Relaxed surfaces of TaAl3 (I4/mmm)

Miller indices refer to the conventional cell with roughly a = 3.8 Å, c = 8.5 Å. A slab's termination, or an adsorbate's site, needn't be the most stable one. Unless it was free, the lattice is the bulk crystal's, which may come from another functional.

A (112) slab (12 Al and 4 Ta atoms), relaxed in r2SCAN:
16
Lattice="5.0437 0 0 0 5.4245 0 0 0 21.7602" pbc="T T F"
Al 1.465 0 7.197
Al 3.983 1.408 7.437
Al 3.983 4.016 7.437
Ta 1.406 2.712 7.549
Ta 5.035 0 9.685
Al 2.499 1.353 9.718
Al 2.499 4.072 9.718
Al 5.001 2.712 9.778
Al 3.628 0 11.983
Al 1.086 1.36 12.042
Al 1.086 4.065 12.042
Ta 3.594 2.712 12.075
Ta 2.179 0 14.211
Al 4.646 1.304 14.323
Al 4.646 4.12 14.323
Al 2.12 2.712 14.563

A (112) slab with H added as an adsorbate (24 Al, 1 H and 8 Ta atoms), relaxed in r2SCAN with the first 16 atoms held:
33
Lattice="5.0437 5.4245 0 -5.0437 5.4245 0 0 0 21.7602" pbc="T T F"
Al -3.578 5.425 5.947
Al 1.465 5.425 5.947
Al -1.061 1.408 6.187
Al -1.061 4.016 6.187
Al -1.061 6.833 6.187
Al -1.061 9.441 6.187
Ta 1.406 2.712 6.299
Ta 1.406 8.137 6.299
Ta -0.009 5.425 8.435
Ta 5.035 5.425 8.435
Al -0.043 2.712 8.528
Al -2.544 4.072 8.468
Al 2.499 4.072 8.468
Al -2.544 6.777 8.468
Al 2.499 6.777 8.468
Al -0.043 8.137 8.528
Al -1.436 5.425 10.728
Al 3.632 5.428 10.732
Al 1.075 1.362 10.785
Ta -1.452 2.726 10.83
Al 1.071 4.079 10.784
Al 1.097 6.783 10.758
Al 1.073 9.485 10.784
Ta -1.453 8.128 10.853
Ta 2.176 5.446 12.943
Ta -2.848 5.475 12.983
Al -0.319 6.738 13.009
Al -0.415 1.316 13.075
Al -0.407 4.137 13.109
Al -0.391 9.553 13.082
Al 2.017 2.749 13.245
Al 2.141 8.171 13.322
H -2.12 6.737 14.184

A (112) slab with H added as an adsorbate (24 Al, 1 H and 8 Ta atoms), relaxed in r2SCAN with the first 16 atoms held:
33
Lattice="5.0437 5.4245 0 -5.0437 5.4245 0 0 0 21.7602" pbc="T T F"
Al -3.578 5.425 5.947
Al 1.465 5.425 5.947
Al -1.061 1.408 6.187
Al -1.061 4.016 6.187
Al -1.061 6.833 6.187
Al -1.061 9.441 6.187
Ta 1.406 2.712 6.299
Ta 1.406 8.137 6.299
Ta -0.009 5.425 8.435
Ta 5.035 5.425 8.435
Al -0.043 2.712 8.528
Al -2.544 4.072 8.468
Al 2.499 4.072 8.468
Al -2.544 6.777 8.468
Al 2.499 6.777 8.468
Al -0.043 8.137 8.528
Al -1.424 5.425 10.742
Al 3.642 5.425 10.732
Al 1.081 1.377 10.797
Ta -1.452 2.717 10.821
Al 1.09 4.072 10.786
Al 1.09 6.778 10.786
Ta -1.452 8.132 10.821
Al 1.081 9.473 10.797
Ta 2.188 5.425 12.949
Ta -2.852 5.425 13.04
Al -0.394 1.307 13.065
Al -0.372 4.117 13.065
Al -0.372 6.732 13.065
Al -0.394 9.542 13.065
Al 2.121 2.708 13.326
Al 2.121 8.141 13.326
H -2.916 5.425 14.829
